Relaxed structures from a DFT study of Ta(HCl)(NH)Cl adsorbed on N-terminated ε-TaN(10-11)

They can include metastable forms and reference structures, such as a clean host or a free molecule. Learned potentials proposed many of the starting structures, and made any amorphous part.

A slab (Cl2H2N49Ta49), relaxed in rev-vdW-DF2 with the first 56 atoms held:
102
Lattice="10.7408 0 0 0 10.4199 0 0 0 27.5" pbc="T T F"
N 3.712 1.023 6
N 9.083 3.628 6
N 3.712 6.233 6
N 9.083 8.838 6
Ta 5.541 0 6.553
Ta 0.17 2.605 6.553
Ta 5.541 5.21 6.553
Ta 0.17 7.815 6.553
Ta 2.224 0 6.961
N 7.594 0.559 6.961
Ta 7.594 2.605 6.961
N 2.224 3.164 6.961
Ta 2.224 5.21 6.961
N 7.594 5.769 6.961
Ta 7.594 7.815 6.961
N 2.224 8.374 6.961
Ta 9.648 0 7.369
Ta 4.277 2.605 7.369
Ta 9.648 5.21 7.369
Ta 4.277 7.815 7.369
N 0.735 1.023 7.922
N 6.106 3.628 7.922
N 0.735 6.233 7.922
N 6.106 8.838 7.922
N 5.292 1.023 8.447
N 10.662 3.628 8.447
N 5.292 6.233 8.447
N 10.662 8.838 8.447
Ta 7.12 0 9
Ta 1.75 2.605 9
Ta 7.12 5.21 9
Ta 1.75 7.815 9
Ta 3.803 0 9.408
N 9.174 0.559 9.408
Ta 9.174 2.605 9.408
N 3.803 3.164 9.408
Ta 3.803 5.21 9.408
N 9.174 5.769 9.408
Ta 9.174 7.815 9.408
N 3.803 8.374 9.408
Ta 0.486 0 9.816
Ta 5.857 2.605 9.816
Ta 0.486 5.21 9.816
Ta 5.857 7.815 9.816
N 2.315 1.023 10.369
N 7.685 3.628 10.369
N 2.315 6.233 10.369
N 7.685 8.838 10.369
N 6.872 1.023 10.894
N 1.501 3.628 10.894
N 6.872 6.233 10.894
N 1.501 8.838 10.894
Ta 8.7 0 11.447
Ta 3.33 2.605 11.447
Ta 8.7 5.21 11.447
Ta 3.33 7.815 11.447
Ta 0.022 2.598 11.847
N 5.392 3.179 11.805
Ta 0.016 7.807 11.848
N 0.011 0.557 11.857
Ta 5.379 5.211 11.862
N 0.016 5.766 11.86
N 5.378 8.369 11.863
Ta 5.391 10.41 11.865
Ta 7.455 2.596 12.254
Ta 2.074 5.219 12.278
Ta 7.432 7.812 12.265
Ta 2.068 10.416 12.269
N 3.901 1.021 12.796
N 9.291 3.627 12.789
N 3.887 6.238 12.823
N 9.264 8.834 12.79
N 8.399 0.98 13.343
N 3.059 3.594 13.314
N 8.406 6.208 13.341
N 3.041 8.809 13.393
Ta 10.322 0.028 13.926
Ta 5.016 2.637 13.853
Ta 10.356 5.222 13.948
Ta 4.981 7.794 13.938
Ta 6.827 0.017 14.297
N 1.588 0.596 14.283
N 7.044 3.192 14.291
Ta 6.863 5.2 14.278
N 1.607 5.829 14.291
Ta 1.459 7.818 14.253
N 6.985 8.419 14.318
Ta 1.559 2.604 14.382
Ta 9.117 2.632 14.593
Ta 9.08 7.857 14.594
Ta 3.633 0.098 14.667
Ta 3.71 5.085 14.687
N 10.718 3.597 15.19
N 5.355 6.161 15.162
N 10.719 8.802 15.16
N 5.392 1.111 15.288
N 2.731 3.757 16.076
Ta 4.038 2.273 16.393
H 2.009 4.072 16.74
Cl 3.283 0.018 17.252
Cl 5.625 2.209 18.405
H 5.438 1.018 18.971

A slab (Cl2H2N49Ta49), relaxed in rev-vdW-DF2 with the first 56 atoms held:
102
Lattice="10.7408 0 0 0 10.4199 0 0 0 27.5" pbc="T T F"
N 3.712 1.023 6
N 9.083 3.628 6
N 3.712 6.233 6
N 9.083 8.838 6
Ta 5.541 0 6.553
Ta 0.17 2.605 6.553
Ta 5.541 5.21 6.553
Ta 0.17 7.815 6.553
Ta 2.224 0 6.961
N 7.594 0.559 6.961
Ta 7.594 2.605 6.961
N 2.224 3.164 6.961
Ta 2.224 5.21 6.961
N 7.594 5.769 6.961
Ta 7.594 7.815 6.961
N 2.224 8.374 6.961
Ta 9.648 0 7.369
Ta 4.277 2.605 7.369
Ta 9.648 5.21 7.369
Ta 4.277 7.815 7.369
N 0.735 1.023 7.922
N 6.106 3.628 7.922
N 0.735 6.233 7.922
N 6.106 8.838 7.922
N 5.292 1.023 8.447
N 10.662 3.628 8.447
N 5.292 6.233 8.447
N 10.662 8.838 8.447
Ta 7.12 0 9
Ta 1.75 2.605 9
Ta 7.12 5.21 9
Ta 1.75 7.815 9
Ta 3.803 0 9.408
N 9.174 0.559 9.408
Ta 9.174 2.605 9.408
N 3.803 3.164 9.408
Ta 3.803 5.21 9.408
N 9.174 5.769 9.408
Ta 9.174 7.815 9.408
N 3.803 8.374 9.408
Ta 0.486 0 9.816
Ta 5.857 2.605 9.816
Ta 0.486 5.21 9.816
Ta 5.857 7.815 9.816
N 2.315 1.023 10.369
N 7.685 3.628 10.369
N 2.315 6.233 10.369
N 7.685 8.838 10.369
N 6.872 1.023 10.894
N 1.501 3.628 10.894
N 6.872 6.233 10.894
N 1.501 8.838 10.894
Ta 8.7 0 11.447
Ta 3.33 2.605 11.447
Ta 8.7 5.21 11.447
Ta 3.33 7.815 11.447
Ta 0.019 2.588 11.847
N 0.017 5.77 11.845
N 5.393 8.396 11.809
Ta 5.373 0.01 11.854
N 0.015 0.548 11.864
N 5.385 3.162 11.872
Ta 5.396 5.202 11.873
Ta 0.012 7.815 11.86
Ta 2.068 0.005 12.277
Ta 7.431 2.607 12.274
Ta 2.075 5.209 12.261
Ta 7.449 7.812 12.253
N 3.878 1.031 12.821
N 9.272 3.618 12.783
N 3.911 6.228 12.806
N 9.271 8.839 12.807
N 8.405 1.003 13.34
N 8.427 6.188 13.309
N 3.057 8.802 13.317
N 3.041 3.604 13.358
Ta 10.349 5.219 13.902
Ta 4.99 7.818 13.851
Ta 4.975 2.59 13.95
Ta 10.344 10.404 13.958
N 6.977 8.433 14.234
N 1.595 0.603 14.294
Ta 1.482 2.604 14.26
N 6.999 3.228 14.335
N 1.603 5.809 14.27
Ta 6.849 10.416 14.26
Ta 6.912 5.263 14.385
Ta 1.551 7.817 14.384
Ta 9.084 2.653 14.595
Ta 9.083 7.756 14.634
Ta 3.657 5.247 14.651
Ta 3.68 10.31 14.675
N 5.34 0.93 15.161
N 10.735 3.593 15.151
N 10.69 8.767 15.197
N 5.339 6.289 15.294
H 7.933 6.463 15.657
N 2.755 8.944 16.083
Ta 4.203 7.591 16.492
H 2.095 9.274 16.806
Cl 3.001 5.568 17.11
Cl 5.886 8.596 17.699

A slab (Cl2H2N49Ta49), relaxed in rev-vdW-DF2 with the first 56 atoms held:
102
Lattice="10.7408 0 0 0 10.4199 0 0 0 27.5" pbc="T T F"
N 3.712 1.023 6
N 9.083 3.628 6
N 3.712 6.233 6
N 9.083 8.838 6
Ta 5.541 0 6.553
Ta 0.17 2.605 6.553
Ta 5.541 5.21 6.553
Ta 0.17 7.815 6.553
Ta 2.224 0 6.961
N 7.594 0.559 6.961
Ta 7.594 2.605 6.961
N 2.224 3.164 6.961
Ta 2.224 5.21 6.961
N 7.594 5.769 6.961
Ta 7.594 7.815 6.961
N 2.224 8.374 6.961
Ta 9.648 0 7.369
Ta 4.277 2.605 7.369
Ta 9.648 5.21 7.369
Ta 4.277 7.815 7.369
N 0.735 1.023 7.922
N 6.106 3.628 7.922
N 0.735 6.233 7.922
N 6.106 8.838 7.922
N 5.292 1.023 8.447
N 10.662 3.628 8.447
N 5.292 6.233 8.447
N 10.662 8.838 8.447
Ta 7.12 0 9
Ta 1.75 2.605 9
Ta 7.12 5.21 9
Ta 1.75 7.815 9
Ta 3.803 0 9.408
N 9.174 0.559 9.408
Ta 9.174 2.605 9.408
N 3.803 3.164 9.408
Ta 3.803 5.21 9.408
N 9.174 5.769 9.408
Ta 9.174 7.815 9.408
N 3.803 8.374 9.408
Ta 0.486 0 9.816
Ta 5.857 2.605 9.816
Ta 0.486 5.21 9.816
Ta 5.857 7.815 9.816
N 2.315 1.023 10.369
N 7.685 3.628 10.369
N 2.315 6.233 10.369
N 7.685 8.838 10.369
N 6.872 1.023 10.894
N 1.501 3.628 10.894
N 6.872 6.233 10.894
N 1.501 8.838 10.894
Ta 8.7 0 11.447
Ta 3.33 2.605 11.447
Ta 8.7 5.21 11.447
Ta 3.33 7.815 11.447
N 0.02 0.571 11.805
N 5.372 8.365 11.847
Ta 0.013 2.61 11.86
N 5.394 3.15 11.866
Ta 5.395 5.187 11.852
N 0.017 5.764 11.855
Ta 0.027 7.804 11.869
Ta 5.385 10.411 11.855
Ta 7.451 2.609 12.287
Ta 2.074 5.211 12.267
Ta 7.425 7.799 12.264
Ta 2.077 10.403 12.27
N 3.897 1.03 12.794
N 9.263 3.632 12.819
N 3.911 6.227 12.789
N 9.242 8.823 12.77
N 3.051 3.604 13.339
N 8.416 0.993 13.361
N 8.422 6.222 13.355
N 3.048 8.794 13.393
Ta 10.29 0.004 13.794
Ta 4.995 2.595 13.942
Ta 10.352 5.24 13.929
Ta 4.984 7.804 13.923
N 1.579 0.569 14.251
Ta 1.496 2.607 14.281
N 7.019 3.192 14.329
Ta 6.873 5.2 14.278
N 1.648 5.815 14.315
Ta 1.483 7.801 14.307
N 6.997 8.363 14.338
Ta 6.845 10.378 14.252
Ta 3.736 5.226 14.59
Ta 9.091 7.897 14.591
Ta 9.158 2.6 14.668
Ta 3.7 10.406 14.738
N 0.043 3.652 15.129
N 5.385 0.947 15.164
N 5.379 6.179 15.165
N 0.003 8.929 15.336
Ta 0.766 0.205 16.187
N 2.669 9.969 16.444
Cl 9.584 1.549 17.138
H 3.063 9.641 17.329
Cl 0.377 9.556 18.675
H 10.13 10.352 18.993

A slab (Cl2H2N49Ta49), relaxed in rev-vdW-DF2 with the first 56 atoms held:
102
Lattice="10.7408 0 0 0 10.4199 0 0 0 27.5" pbc="T T F"
N 3.712 1.023 6
N 9.083 3.628 6
N 3.712 6.233 6
N 9.083 8.838 6
Ta 5.541 0 6.553
Ta 0.17 2.605 6.553
Ta 5.541 5.21 6.553
Ta 0.17 7.815 6.553
Ta 2.224 0 6.961
N 7.594 0.559 6.961
Ta 7.594 2.605 6.961
N 2.224 3.164 6.961
Ta 2.224 5.21 6.961
N 7.594 5.769 6.961
Ta 7.594 7.815 6.961
N 2.224 8.374 6.961
Ta 9.648 0 7.369
Ta 4.277 2.605 7.369
Ta 9.648 5.21 7.369
Ta 4.277 7.815 7.369
N 0.735 1.023 7.922
N 6.106 3.628 7.922
N 0.735 6.233 7.922
N 6.106 8.838 7.922
N 5.292 1.023 8.447
N 10.662 3.628 8.447
N 5.292 6.233 8.447
N 10.662 8.838 8.447
Ta 7.12 0 9
Ta 1.75 2.605 9
Ta 7.12 5.21 9
Ta 1.75 7.815 9
Ta 3.803 0 9.408
N 9.174 0.559 9.408
Ta 9.174 2.605 9.408
N 3.803 3.164 9.408
Ta 3.803 5.21 9.408
N 9.174 5.769 9.408
Ta 9.174 7.815 9.408
N 3.803 8.374 9.408
Ta 0.486 0 9.816
Ta 5.857 2.605 9.816
Ta 0.486 5.21 9.816
Ta 5.857 7.815 9.816
N 2.315 1.023 10.369
N 7.685 3.628 10.369
N 2.315 6.233 10.369
N 7.685 8.838 10.369
N 6.872 1.023 10.894
N 1.501 3.628 10.894
N 6.872 6.233 10.894
N 1.501 8.838 10.894
Ta 8.7 0 11.447
Ta 3.33 2.605 11.447
Ta 8.7 5.21 11.447
Ta 3.33 7.815 11.447
Ta 5.394 5.203 11.849
N 0.018 5.783 11.802
Ta 5.386 10.412 11.846
N 0.012 0.55 11.869
Ta 0.025 2.59 11.864
N 5.38 3.163 11.853
Ta 0.01 7.816 11.863
N 5.386 8.371 11.861
Ta 2.062 -0.001 12.268
Ta 7.436 2.597 12.262
Ta 2.082 5.199 12.257
Ta 7.446 7.826 12.28
N 3.895 1.02 12.789
N 9.276 3.62 12.802
N 3.923 6.231 12.793
N 9.258 8.842 12.827
N 3.027 3.584 13.347
N 8.427 6.193 13.311
N 3.037 8.816 13.343
N 8.415 0.997 13.375
Ta 10.379 5.222 13.834
Ta 4.955 2.632 13.922
Ta 10.348 10.394 13.949
Ta 4.991 7.827 13.951
Ta 6.842 0.01 14.258
N 1.613 0.613 14.318
Ta 1.456 2.63 14.307
N 6.966 3.186 14.283
N 1.671 5.787 14.298
Ta 1.499 7.797 14.271
N 6.981 8.439 14.293
Ta 6.955 5.205 14.408
Ta 3.71 0.048 14.597
Ta 8.998 2.72 14.649
Ta 3.75 5.246 14.601
Ta 9.081 7.665 14.691
N 5.353 0.989 15.159
N 5.352 6.203 15.194
N 10.735 8.742 15.16
N 0.001 3.721 15.305
N 8.089 6.372 16.058
Ta 9.488 4.934 16.444
H 7.377 6.69 16.728
Cl 7.661 3.904 18.082
Cl 0.18 5.143 18.293
H 7.721 4.48 19.272
